Relaxed structures from a DFT study of interstitial W at the 1/2⟨111⟩ screw dislocation in W (Im-3m)

They can include metastable forms and reference structures, such as a clean host or a free molecule. Learned potentials proposed many of the starting structures, and made any amorphous part.

The defect in the dipole's cell (W694), relaxed in PBEsol with the first 504 atoms held:
694
Lattice="27.0911 -24.573 1.3645 27.0911 24.573 -1.3645 0 0 8.1959" pbc="T T T"
W 27.739 21.22 -1.048
W 14.846 12.286 -0.56
W 38.057 12.286 -0.622
W 18.725 10.058 -0.394
W 18.725 14.513 -0.394
W 34.188 14.516 -0.444
W 18.73 5.598 -0.292
W 22.596 7.825 -0.271
W 30.321 7.82 -0.297
W 26.46 10.053 -0.285
W 22.595 12.285 -0.315
W 30.324 12.285 -0.341
W 26.46 14.517 -0.285
W 22.596 16.746 -0.27
W 30.321 16.75 -0.297
W 26.457 5.587 -0.202
W 26.457 18.983 -0.201
W 30.312 21.222 -0.164
W 18.73 1.13 -0.056
W 9.648 3.382 -0.082
W 22.593 3.359 -0.137
W 26.447 1.117 -0.048
W 26.448 23.455 -0.047
W 9.663 7.834 0.073
W 18.719 -3.354 0.215
W 14.889 -1.138 0.218
W 13.558 5.616 0.33
W 13.552 10.061 0.293
W 4.501 -1.111 0.377
W 50.966 -1.122 0.412
W 36.767 14.515 0.355
W 14.84 -5.6 0.491
W 8.349 1.134 0.536
W 17.436 7.83 0.506
W 17.432 12.285 0.46
W 32.9 12.285 0.502
W 32.897 16.749 0.546
W 38.052 -10.062 0.614
W 4.494 3.365 0.618
W 21.306 10.056 0.584
W 29.036 10.053 0.603
W 25.172 12.285 0.616
W 21.306 14.514 0.584
W 29.035 14.518 0.603
W 13.577 1.143 0.677
W 17.444 3.369 0.681
W 21.307 5.595 0.679
W 29.031 5.586 0.688
W 25.172 7.822 0.658
W 25.172 16.748 0.659
W 29.031 18.985 0.689
W 10.966 -7.831 0.756
W 10.956 -3.378 0.835
W 25.167 3.355 0.781
W 25.166 21.217 0.783
W 21.302 1.125 0.865
W 8.365 5.604 0.854
W 7.092 -5.594 1.009
W 29.011 -3.359 1.044
W 17.446 -1.116 1.026
W 25.157 -1.118 0.955
W 25.147 -18.984 1.107
W 25.147 -5.588 1.108
W 21.292 -3.351 1.072
W 12.257 3.415 1.137
W 12.257 7.837 1.137
W 32.874 -18.973 1.198
W 21.283 -16.751 1.203
W 29.008 -16.746 1.177
W 25.144 -14.517 1.191
W 21.28 -12.286 1.248
W 29.009 -12.286 1.222
W 25.144 -10.054 1.192
W 21.283 -7.821 1.204
W 29.009 -7.825 1.177
W 7.067 -1.116 1.246
W 32.879 -14.514 1.3
W 32.879 -10.059 1.301
W 17.422 -5.593 1.263
W 16.141 10.059 1.327
W 35.477 12.286 1.317
W 16.141 14.512 1.328
W 17.416 -10.056 1.35
W 13.556 -3.378 1.437
W 3.211 1.126 1.408
W 16.149 5.603 1.419
W 35.476 16.746 1.351
W 13.547 -12.287 1.528
W 36.758 -12.287 1.467
W 13.547 -7.831 1.515
W 20.017 7.828 1.501
W 23.884 10.054 1.53
W 31.611 10.053 1.461
W 20.015 12.285 1.454
W 27.748 12.285 1.518
W 23.884 14.516 1.531
W 31.611 14.518 1.461
W 20.017 16.743 1.502
W 10.935 1.141 1.594
W 7.069 3.37 1.591
W 23.882 5.591 1.617
W 27.747 7.82 1.56
W 27.747 16.75 1.561
W 23.882 18.98 1.618
W 31.605 18.983 1.552
W 40.643 -10.062 1.658
W 16.163 1.133 1.737
W 20.019 3.365 1.655
W 27.739 3.351 1.683
W 27.739 21.22 1.684
W 9.673 -5.6 1.781
W 23.876 1.121 1.778
W 27.728 -23.452 1.859
W 20.012 -1.111 1.896
W 27.729 -1.121 1.861
W 10.956 5.617 1.943
W 23.865 -21.221 1.955
W 27.721 -18.98 2.021
W 27.722 -5.591 2.021
W 23.865 -3.352 1.955
W 23.857 -16.751 2.078
W 31.587 -16.744 2.137
W 27.72 -14.516 2.108
W 23.856 -12.286 2.12
W 27.72 -10.055 2.108
W 23.857 -7.821 2.079
W 31.587 -7.828 2.138
W 19.999 -5.588 2.088
W 5.793 -3.355 2.058
W 16.145 -3.365 2.138
W 9.624 -1.138 2.056
W 38.057 12.286 2.11
W 19.993 -14.518 2.177
W 31.589 -12.286 2.185
W 19.993 -10.054 2.177
W 1.929 -1.114 2.218
W 14.85 7.834 2.201
W 14.846 12.286 2.172
W 35.463 -14.513 2.311
W 16.127 -12.286 2.321
W 35.463 -10.06 2.311
W 16.128 -7.826 2.288
W 5.783 1.13 2.329
W 52.247 1.117 2.321
W 18.725 10.058 2.338
W 18.725 14.513 2.338
W 34.188 14.516 2.288
W 14.865 3.382 2.354
W 18.73 5.598 2.44
W 30.321 7.82 2.435
W 26.46 10.053 2.447
W 22.595 12.285 2.417
W 30.324 12.285 2.391
W 26.46 14.517 2.447
W 30.321 16.75 2.435
W 39.348 -12.287 2.501
W 12.256 -10.059 2.502
W 12.257 -5.603 2.502
W 12.258 -1.144 2.499
W 26.457 5.587 2.53
W 22.596 7.825 2.461
W 22.596 16.746 2.462
W 26.457 18.983 2.531
W 9.648 3.382 2.65
W 22.593 3.359 2.595
W 30.312 21.222 2.568
W 18.73 1.13 2.676
W 26.447 1.117 2.684
W 26.448 23.455 2.685
W 22.584 -1.114 2.787
W 9.663 7.834 2.805
W 26.437 -21.217 2.856
W 8.368 -3.366 2.867
W 18.719 -3.354 2.947
W 26.438 -3.355 2.857
W 22.573 -18.986 2.95
W 30.297 -18.976 2.959
W 26.432 -16.749 2.979
W 22.568 -14.518 3.035
W 26.432 -12.285 3.023
W 22.568 -10.053 3.035
W 26.432 -7.823 2.98
W 22.573 -5.587 2.95
W 30.297 -5.596 2.959
W 14.889 -1.138 2.95
W 13.552 10.061 3.025
W 34.168 -16.743 3.132
W 30.298 -14.515 3.054
W 18.704 -12.286 3.137
W 30.298 -10.057 3.055
W 18.707 -7.823 3.093
W 4.501 -1.111 3.109
W 50.966 -1.122 3.144
W 13.558 5.616 3.062
W 36.767 14.515 3.087
W 34.172 -12.286 3.178
W 14.84 -5.6 3.223
W 17.436 7.83 3.238
W 17.432 12.285 3.192
W 32.9 12.285 3.234
W 38.052 -14.512 3.345
W 14.837 -10.058 3.283
W 38.052 -10.062 3.346
W 8.349 1.134 3.268
W 21.306 10.056 3.316
W 29.036 10.053 3.335
W 25.172 12.285 3.348
W 21.306 14.514 3.316
W 29.035 14.518 3.335
W 32.897 16.749 3.278
W 13.577 1.143 3.409
W 4.494 3.365 3.35
W 17.444 3.369 3.413
W 21.307 5.595 3.411
W 29.031 5.586 3.42
W 25.172 7.822 3.39
W 25.172 16.748 3.391
W 29.031 18.985 3.421
W 10.966 -7.831 3.488
W 25.167 3.355 3.513
W 25.166 21.217 3.515
W 10.956 -3.378 3.567
W 21.302 1.125 3.597
W 8.365 5.604 3.586
W 7.092 -5.594 3.741
W 25.157 -1.118 3.687
W 29.011 -21.213 3.774
W 25.147 -18.984 3.839
W 25.147 -5.588 3.84
W 21.292 -3.351 3.804
W 29.011 -3.359 3.776
W 17.446 -1.116 3.758
W 32.874 -18.973 3.93
W 21.283 -16.751 3.935
W 29.008 -16.746 3.909
W 25.144 -14.517 3.923
W 25.144 -10.054 3.924
W 21.283 -7.821 3.936
W 29.009 -7.825 3.909
W 12.257 3.415 3.869
W 12.257 7.837 3.869
W 32.879 -14.514 4.032
W 21.28 -12.286 3.98
W 29.009 -12.286 3.954
W 32.879 -10.059 4.033
W 17.422 -5.593 3.995
W 7.067 -1.116 3.978
W 35.477 12.286 4.049
W 17.416 -10.056 4.082
W 3.211 1.126 4.14
W 16.141 10.059 4.059
W 16.141 14.512 4.06
W 35.476 16.746 4.083
W 36.758 -12.287 4.199
W 13.547 -7.831 4.247
W 13.556 -3.378 4.169
W 16.149 5.603 4.151
W 20.017 7.828 4.233
W 31.611 10.053 4.193
W 20.015 12.285 4.186
W 31.611 14.518 4.193
W 20.017 16.743 4.234
W 13.547 -12.287 4.26
W 10.935 1.141 4.326
W 7.069 3.37 4.323
W 23.882 5.591 4.349
W 27.747 7.82 4.292
W 23.884 10.054 4.262
W 27.748 12.285 4.25
W 23.884 14.516 4.263
W 27.747 16.75 4.293
W 31.605 18.983 4.283
W 40.643 -10.062 4.39
W 20.019 3.365 4.387
W 27.739 3.351 4.415
W 23.882 18.98 4.35
W 27.739 21.22 4.416
W 9.673 -5.6 4.513
W 16.163 1.133 4.469
W 23.876 1.121 4.51
W 27.728 -23.452 4.591
W 20.012 -1.111 4.628
W 27.729 -1.121 4.593
W 23.865 -21.221 4.687
W 23.865 -3.352 4.687
W 10.956 5.617 4.675
W 27.721 -18.98 4.753
W 23.857 -16.751 4.81
W 27.72 -14.516 4.84
W 27.72 -10.055 4.84
W 23.857 -7.821 4.811
W 19.999 -5.588 4.82
W 27.722 -5.591 4.753
W 5.793 -3.355 4.79
W 9.624 -1.138 4.788
W 38.057 12.286 4.842
W 31.587 -16.744 4.869
W 19.993 -14.518 4.909
W 23.856 -12.286 4.852
W 31.589 -12.286 4.917
W 19.993 -10.054 4.909
W 31.587 -7.828 4.87
W 16.145 -3.365 4.87
W 14.85 7.834 4.933
W 14.846 12.286 4.904
W 35.463 -14.513 5.043
W 35.463 -10.06 5.043
W 16.128 -7.827 5.02
W 1.929 -1.114 4.95
W 34.188 14.516 5.02
W 16.127 -12.286 5.053
W 5.783 1.13 5.061
W 52.247 1.117 5.053
W 14.865 3.382 5.086
W 18.725 10.058 5.07
W 22.595 12.285 5.149
W 30.324 12.285 5.123
W 18.725 14.513 5.07
W 39.348 -12.287 5.233
W 12.256 -10.059 5.234
W 12.257 -5.603 5.234
W 12.258 -1.144 5.231
W 18.73 5.598 5.172
W 22.596 7.825 5.193
W 30.321 7.82 5.167
W 26.46 10.053 5.179
W 26.46 14.517 5.179
W 22.596 16.746 5.194
W 30.321 16.75 5.167
W 22.593 3.359 5.327
W 26.457 5.587 5.262
W 26.457 18.983 5.263
W 30.312 21.222 5.3
W 18.73 1.13 5.408
W 26.447 1.117 5.416
W 9.648 3.382 5.382
W 26.448 23.455 5.417
W 22.584 -1.114 5.519
W 9.663 7.834 5.537
W 26.437 -21.217 5.588
W 8.368 -3.366 5.599
W 26.438 -3.355 5.589
W 22.573 -18.986 5.682
W 30.297 -18.976 5.691
W 26.432 -16.749 5.711
W 26.432 -7.823 5.712
W 22.573 -5.587 5.682
W 30.297 -5.596 5.691
W 18.719 -3.354 5.679
W 14.889 -1.138 5.682
W 22.568 -14.518 5.767
W 30.298 -14.515 5.786
W 26.432 -12.285 5.755
W 22.568 -10.053 5.767
W 30.298 -10.057 5.786
W 18.707 -7.823 5.825
W 4.501 -1.111 5.841
W 13.558 5.616 5.794
W 13.552 10.061 5.757
W 36.767 14.515 5.819
W 34.168 -16.743 5.864
W 18.704 -12.286 5.869
W 34.172 -12.286 5.91
W 50.966 -1.122 5.876
W 17.432 12.285 5.924
W 14.837 -10.058 6.015
W 14.84 -5.6 5.955
W 8.349 1.134 6
W 17.436 7.83 5.97
W 21.306 10.056 6.048
W 32.9 12.285 5.966
W 21.306 14.514 6.048
W 32.897 16.749 6.01
W 38.052 -14.512 6.077
W 38.052 -10.062 6.078
W 13.577 1.143 6.141
W 4.494 3.365 6.082
W 17.444 3.369 6.145
W 21.307 5.595 6.143
W 25.172 7.822 6.122
W 29.036 10.053 6.067
W 25.172 12.285 6.08
W 29.035 14.518 6.067
W 25.172 16.748 6.123
W 10.966 -7.831 6.22
W 25.167 3.355 6.245
W 29.031 5.586 6.152
W 29.031 18.985 6.153
W 25.166 21.217 6.247
W 10.956 -3.378 6.299
W 21.302 1.125 6.329
W 8.365 5.604 6.318
W 25.157 -1.118 6.419
W 29.011 -21.213 6.506
W 7.092 -5.594 6.473
W 21.292 -3.351 6.536
W 29.011 -3.359 6.508
W 17.446 -1.116 6.49
W 25.147 -18.984 6.571
W 29.008 -16.746 6.641
W 29.009 -7.825 6.641
W 25.147 -5.588 6.572
W 12.257 3.415 6.601
W 12.257 7.837 6.601
W 32.874 -18.973 6.662
W 21.283 -16.751 6.667
W 25.144 -14.517 6.655
W 21.28 -12.286 6.712
W 29.009 -12.286 6.686
W 25.144 -10.054 6.655
W 21.283 -7.821 6.668
W 17.422 -5.593 6.727
W 7.067 -1.116 6.71
W 32.879 -14.514 6.764
W 17.416 -10.056 6.814
W 32.879 -10.059 6.765
W 16.141 10.059 6.791
W 35.477 12.286 6.781
W 16.141 14.512 6.792
W 35.476 16.746 6.815
W 36.758 -12.287 6.931
W 13.556 -3.378 6.901
W 3.211 1.126 6.872
W 16.149 5.603 6.883
W 31.611 10.053 6.925
W 20.015 12.285 6.918
W 31.611 14.518 6.926
W 13.547 -12.287 6.992
W 13.547 -7.831 6.979
W 20.017 7.828 6.965
W 27.747 7.82 7.024
W 23.884 10.054 6.994
W 27.748 12.285 6.982
W 23.884 14.516 6.995
W 20.017 16.743 6.966
W 27.747 16.75 7.025
W 31.605 18.983 7.016
W 40.643 -10.062 7.122
W 10.935 1.141 7.058
W 7.069 3.37 7.055
W 20.019 3.365 7.119
W 27.739 3.351 7.147
W 23.882 5.591 7.081
W 23.882 18.98 7.082
W 9.673 -5.6 7.245
W 16.163 1.133 7.201
W 23.876 1.121 7.242
W 27.728 -23.452 7.323
W 27.729 -1.121 7.325
W 23.865 -21.221 7.419
W 23.865 -3.352 7.419
W 20.012 -1.111 7.36
W 10.956 5.617 7.407
W 27.721 -18.98 7.485
W 23.857 -16.751 7.542
W 23.857 -7.821 7.543
W 27.722 -5.591 7.485
W 5.793 -3.355 7.522
W 9.624 -1.138 7.52
W 31.587 -16.744 7.601
W 19.993 -14.518 7.641
W 27.72 -14.516 7.572
W 23.856 -12.286 7.584
W 31.589 -12.286 7.649
W 19.993 -10.054 7.641
W 27.72 -10.055 7.572
W 31.587 -7.828 7.602
W 19.999 -5.588 7.552
W 16.145 -3.365 7.602
W 1.929 -1.114 7.682
W 14.85 7.834 7.665
W 35.463 -14.513 7.775
W 16.127 -12.286 7.785
W 35.463 -10.06 7.775
W 16.128 -7.827 7.752
W 5.783 1.13 7.793
W 52.247 1.117 7.785
W 14.865 3.382 7.819
W 39.348 -12.287 7.966
W 12.256 -10.059 7.966
W 12.257 -5.603 7.966
W 12.258 -1.144 7.963
W 26.437 -21.217 8.32
W 8.368 -3.366 8.331
W 26.438 -3.355 8.321
W 22.584 -1.114 8.251
W 22.573 -18.986 8.414
W 30.297 -18.976 8.423
W 26.432 -16.749 8.443
W 26.432 -7.823 8.444
W 22.573 -5.587 8.414
W 30.297 -5.596 8.423
W 22.568 -14.518 8.499
W 30.298 -14.515 8.518
W 26.432 -12.285 8.487
W 22.568 -10.053 8.499
W 30.298 -10.057 8.519
W 34.168 -16.743 8.596
W 18.704 -12.286 8.601
W 34.172 -12.286 8.642
W 18.707 -7.823 8.557
W 14.837 -10.058 8.748
W 38.052 -14.512 8.809
W 29.011 -21.213 9.238
W 34.185 10.062 -0.432
W 30.3 3.351 -0.153
W 44.527 5.625 -0.092
W 34.155 -3.37 0.23
W 38.053 -1.124 0.237
W 40.603 0.355 0.229
W 40.633 3.344 0.189
W 40.634 7.837 0.185
W 47.113 -3.369 0.262
W 43.218 -1.123 0.26
W 36.764 10.063 0.372
W 38.022 -5.641 0.548
W 47.135 1.11 0.521
W 36.734 5.63 0.485
W 32.889 7.83 0.562
W 32.856 3.358 0.723
W 47.1 5.602 0.724
W 21.311 18.973 0.67
W 41.941 -7.851 0.809
W 36.636 1.146 0.776
W 43.29 3.422 0.778
W 41.955 -3.454 0.857
W 29.013 1.112 0.859
W 43.217 7.84 0.943
W 45.827 -5.606 1.044
W 32.862 -1.135 0.982
W 32.869 -5.601 1.198
W 49.688 -3.364 1.219
W 39.34 5.618 1.209
W 39.346 10.065 1.154
W 36.727 -3.377 1.261
W 45.829 -1.139 1.267
W 17.415 -14.511 1.358
W 36.745 -7.843 1.427
W 49.685 1.111 1.416
W 35.464 7.841 1.384
W 40.642 -5.654 1.644
W 35.403 3.383 1.571
W 45.846 3.38 1.584
W 31.593 5.593 1.567
W 39.034 1.3 1.746
W 31.573 1.109 1.764
W 42.194 1.275 1.769
W 44.532 -7.842 1.853
W 40.652 -1.393 1.879
W 35.434 -1.134 1.932
W 41.929 5.612 1.9
W 41.926 10.064 1.932
W 31.58 -3.367 1.989
W 44.535 -3.378 1.98
W 35.443 -5.607 2.209
W 48.402 -1.134 2.216
W 38.052 7.845 2.164
W 34.184 10.063 2.3
W 39.301 -3.483 2.433
W 44.644 1.133 2.395
W 48.399 3.356 2.437
W 37.945 3.477 2.364
W 34.155 5.608 2.416
W 39.339 -7.853 2.483
W 30.3 3.351 2.579
W 44.524 5.617 2.638
W 43.244 -5.629 2.724
W 34.128 1.114 2.651
W 30.295 -1.128 2.782
W 40.625 3.416 2.927
W 40.634 7.843 2.916
W 34.15 -3.373 2.961
W 47.118 -3.372 2.992
W 37.991 -1.161 2.976
W 43.282 -1.15 3.002
W 18.71 -16.736 3.1
W 34.163 -7.834 3.13
W 36.764 10.064 3.105
W 36.723 5.641 3.224
W 38.024 -5.644 3.277
W 47.144 1.113 3.255
W 32.888 7.831 3.295
W 21.311 18.973 3.401
W 41.94 -7.85 3.542
W 36.653 1.126 3.539
W 32.86 3.358 3.457
W 43.27 3.423 3.54
W 47.099 5.6 3.458
W 41.969 -3.446 3.611
W 29.011 1.112 3.592
W 32.863 -1.133 3.713
W 43.217 7.839 3.674
W 45.827 -5.606 3.774
W 32.869 -5.601 3.931
W 39.334 5.631 3.946
W 39.345 10.065 3.887
W 36.718 -3.391 3.996
W 49.688 -3.364 3.952
W 45.844 -1.142 4.003
W 17.415 -14.51 4.089
W 35.461 7.844 4.119
W 36.745 -7.845 4.162
W 49.687 1.113 4.151
W 39.26 1.162 4.266
W 42.008 1.155 4.307
W 35.418 3.378 4.302
W 45.839 3.373 4.314
W 31.594 5.592 4.3
W 40.638 -5.648 4.372
W 40.641 -1.218 4.406
W 31.571 1.111 4.493
W 44.533 -7.845 4.582
W 41.93 5.628 4.634
W 31.58 -3.367 4.72
W 44.552 -3.389 4.712
W 35.418 -1.142 4.666
W 41.926 10.064 4.664
W 35.446 -5.607 4.941
W 48.4 -1.132 4.949
W 38.05 7.842 4.899
W 34.183 10.063 5.032
W 39.303 -3.454 5.127
W 44.6 1.119 5.089
W 37.99 3.428 5.058
W 34.159 5.605 5.148
W 39.34 -7.851 5.214
W 48.396 3.355 5.169
W 30.3 3.351 5.311
W 34.115 1.116 5.386
W 44.533 5.629 5.372
W 43.255 -5.651 5.456
W 30.295 -1.128 5.514
W 40.641 3.411 5.642
W 34.15 -3.373 5.696
W 47.118 -3.372 5.727
W 37.988 -1.157 5.694
W 43.275 -1.168 5.718
W 40.634 7.843 5.651
W 18.711 -16.736 5.83
W 36.764 10.064 5.837
W 34.163 -7.834 5.863
W 38.028 -5.634 6.013
W 47.127 1.111 5.988
W 36.737 5.622 5.955
W 32.889 7.83 6.027
W 21.311 18.973 6.135
W 36.619 1.139 6.234
W 32.858 3.359 6.188
W 43.298 3.446 6.234
W 47.101 5.602 6.189
W 41.941 -7.855 6.274
W 41.991 -3.513 6.306
W 29.011 1.112 6.323
W 32.861 -1.136 6.447
W 43.216 7.842 6.407
W 45.83 -5.606 6.509
W 39.346 10.064 6.619
W 32.87 -5.601 6.662
W 36.733 -3.382 6.729
W 49.687 -3.364 6.684
W 45.829 -1.134 6.736
W 39.335 5.611 6.679
W 17.415 -14.51 6.822
W 42.186 1.244 6.846
W 39.097 1.263 6.793
W 35.464 7.841 6.848
W 36.744 -7.844 6.891
W 40.644 -1.489 6.925
W 49.685 1.112 6.88
W 35.413 3.384 7.03
W 45.847 3.374 7.042
W 31.593 5.592 7.032
W 40.636 -5.664 7.103
W 31.573 1.109 7.227
W 44.532 -7.841 7.317
W 44.543 -3.378 7.45
W 35.435 -1.141 7.401
W 41.925 5.613 7.369
W 41.926 10.064 7.397
W 31.58 -3.368 7.453
W 38.051 7.842 7.629
W 35.445 -5.607 7.673
W 48.401 -1.133 7.68
W 44.604 1.136 7.848
W 37.974 3.421 7.814
W 39.338 -7.854 7.949
W 39.311 -3.482 7.893
W 48.398 3.354 7.902
W 34.159 5.607 7.881
W 34.119 1.112 8.117
W 43.25 -5.636 8.195
W 30.295 -1.128 8.247
W 18.709 -16.737 8.564
W 34.163 -7.834 8.594

The defect in the perfect supercell (W217), relaxed in PBEsol with the first 36 atoms held:
217
Lattice="20.6059 0 -0.9107 11.5908 20.0759 0 0 0 8.1959" pbc="T T T"
W 7.727 8.923 0
W 11.591 11.153 0
W 23.182 13.384 0
W 19.318 15.615 0
W 10.303 8.923 0.911
W 6.439 11.153 0.911
W 18.03 13.384 0.911
W 21.894 15.615 0.911
W 9.015 6.692 1.821
W 9.015 11.153 1.821
W 20.606 13.384 1.821
W 20.606 17.845 1.821
W 7.727 8.923 2.732
W 11.591 11.153 2.732
W 23.182 13.384 2.732
W 19.318 15.615 2.732
W 10.303 8.923 3.643
W 6.439 11.153 3.643
W 18.03 13.384 3.643
W 21.894 15.615 3.643
W 9.015 6.692 4.553
W 9.015 11.153 4.553
W 20.606 13.384 4.553
W 20.606 17.845 4.553
W 7.727 8.923 5.464
W 11.591 11.153 5.464
W 23.182 13.384 5.464
W 19.318 15.615 5.464
W 10.303 8.923 6.375
W 6.439 11.153 6.375
W 18.03 13.384 6.375
W 21.894 15.615 6.375
W 9.015 6.692 7.285
W 9.015 11.153 7.285
W 20.606 13.384 7.285
W 20.606 17.845 7.285
W 20.061 3.038 -0.241
W 3.897 2.228 0.006
W 11.577 2.233 -0.001
W 7.733 4.462 -0.001
W 15.422 4.493 -0.004
W 11.585 6.698 -0.002
W 19.289 6.792 0.004
W 15.448 8.932 -0.006
W 23.203 8.964 -0.013
W 19.311 11.171 -0.004
W 7.725 13.367 0.009
W 15.455 13.384 0.002
W 11.607 15.589 0.005
W 27.024 15.573 0.013
W 15.462 17.834 0.006
W 23.167 17.844 0.002
W 11.602 20.072 0.01
W 19.323 20.073 0.002
W 27.025 20.066 0.012
W 18.575 1.421 0.243
W 10.298 -0.001 0.912
W 6.454 2.229 0.913
W 14.134 2.233 0.905
W 2.597 4.472 0.899
W 10.299 4.464 0.909
W 18.02 4.465 0.902
W 6.454 6.694 0.909
W 14.159 6.704 0.906
W 21.921 6.754 0.883
W 18.014 8.948 0.906
W 14.166 11.153 0.909
W 21.896 11.17 0.902
W 10.31 13.367 0.915
W 25.749 13.371 0.916
W 14.174 15.605 0.917
W 10.333 17.745 0.907
W 18.037 17.84 0.913
W 25.712 17.822 0.919
W 14.2 20.044 0.915
W 29.428 19.536 1.171
W 9.015 2.231 1.821
W 5.165 4.462 1.819
W 12.868 4.467 1.817
W 20.655 4.525 1.836
W 16.73 6.703 1.816
W 5.163 8.931 1.814
W 12.874 8.928 1.816
W 20.61 8.957 1.808
W 16.737 11.164 1.816
W 24.475 11.16 1.815
W 12.883 13.376 1.826
W 9.015 15.556 1.839
W 16.746 15.61 1.825
W 24.449 15.601 1.828
W 12.886 17.828 1.835
W 16.759 20.064 1.829
W 24.455 20.07 1.825
W 1.466 2.149 1.928
W 16.662 2.235 1.856
W 28.195 17.622 1.921
W 11.583 2.231 2.729
W 19.324 2.235 2.733
W 7.735 4.463 2.731
W 15.437 4.475 2.727
W 3.881 6.705 2.716
W 11.588 6.697 2.728
W 19.316 6.729 2.712
W 15.448 8.931 2.726
W 23.197 8.95 2.707
W 19.314 11.167 2.724
W 7.724 13.358 2.741
W 15.455 13.384 2.735
W 11.599 15.589 2.744
W 15.463 17.834 2.739
W 23.17 17.841 2.738
W 19.324 20.073 2.735
W 3.921 2.219 2.756
W 26.997 15.535 2.772
W 11.59 20.047 2.757
W 27.006 20.036 2.763
W 10.299 -0.001 3.643
W 6.46 2.23 3.648
W 14.139 2.229 3.639
W 2.613 4.477 3.635
W 10.3 4.464 3.64
W 18.031 4.471 3.623
W 6.453 6.695 3.635
W 14.156 6.703 3.634
W 21.92 6.74 3.591
W 18.022 8.946 3.628
W 14.165 11.154 3.642
W 21.898 11.174 3.631
W 14.171 15.609 3.649
W 18.034 17.841 3.646
W 10.305 13.37 3.651
W 25.746 13.365 3.653
W 10.32 17.784 3.698
W 25.723 17.82 3.672
W 14.187 20.046 3.674
W 29.598 20.041 3.729
W 16.718 2.231 4.534
W 5.171 4.466 4.55
W 12.866 4.47 4.546
W 20.63 4.496 4.468
W 16.736 6.704 4.539
W 5.166 8.932 4.542
W 20.612 8.963 4.525
W 16.739 11.16 4.549
W 24.481 11.172 4.543
W 1.313 2.231 4.574
W 9.015 2.231 4.554
W 12.875 8.926 4.55
W 12.882 13.377 4.558
W 9.009 15.575 4.582
W 16.746 15.611 4.557
W 24.455 15.605 4.566
W 12.885 17.833 4.569
W 28.307 17.797 4.605
W 16.756 20.068 4.562
W 24.45 20.071 4.558
W 15.434 4.491 5.434
W 3.898 6.718 5.436
W 19.301 6.754 5.409
W 23.229 9.001 5.425
W 3.892 2.232 5.469
W 11.571 2.232 5.459
W 19.313 2.227 5.464
W 7.732 4.462 5.464
W 11.587 6.696 5.461
W 15.45 8.928 5.458
W 19.316 11.167 5.455
W 7.723 13.363 5.476
W 15.456 13.383 5.465
W 11.599 15.592 5.479
W 27.03 15.587 5.489
W 15.465 17.834 5.474
W 23.169 17.843 5.471
W 11.591 20.067 5.485
W 19.322 20.073 5.467
W 27.008 20.061 5.472
W 2.615 4.501 6.345
W 22.031 6.913 6.276
W 10.296 -0.002 6.376
W 6.448 2.23 6.379
W 14.11 2.242 6.352
W 10.298 4.465 6.372
W 18.031 4.491 6.351
W 6.452 6.697 6.369
W 14.159 6.703 6.368
W 18.022 8.949 6.363
W 14.166 11.153 6.372
W 21.897 11.179 6.365
W 10.307 13.37 6.383
W 25.752 13.377 6.381
W 14.173 15.607 6.381
W 10.306 17.809 6.395
W 18.034 17.84 6.379
W 25.74 17.832 6.392
W 29.573 20.012 6.361
W 14.185 20.063 6.381
W 20.798 4.999 7.027
W 16.566 2.313 7.18
W 12.866 -0.001 7.289
W 1.368 2.227 7.252
W 9.015 2.23 7.286
W 5.167 4.467 7.282
W 12.863 4.473 7.278
W 16.735 6.709 7.272
W 5.172 8.936 7.279
W 12.875 8.928 7.282
W 20.606 8.981 7.269
W 16.738 11.161 7.281
W 24.478 11.166 7.281
W 12.884 13.374 7.29
W 9.012 15.581 7.299
W 16.747 15.609 7.291
W 24.458 15.606 7.293
W 12.892 17.835 7.292
W 28.306 17.783 7.313
W 16.754 20.07 7.291
W 3.909 6.715 8.188
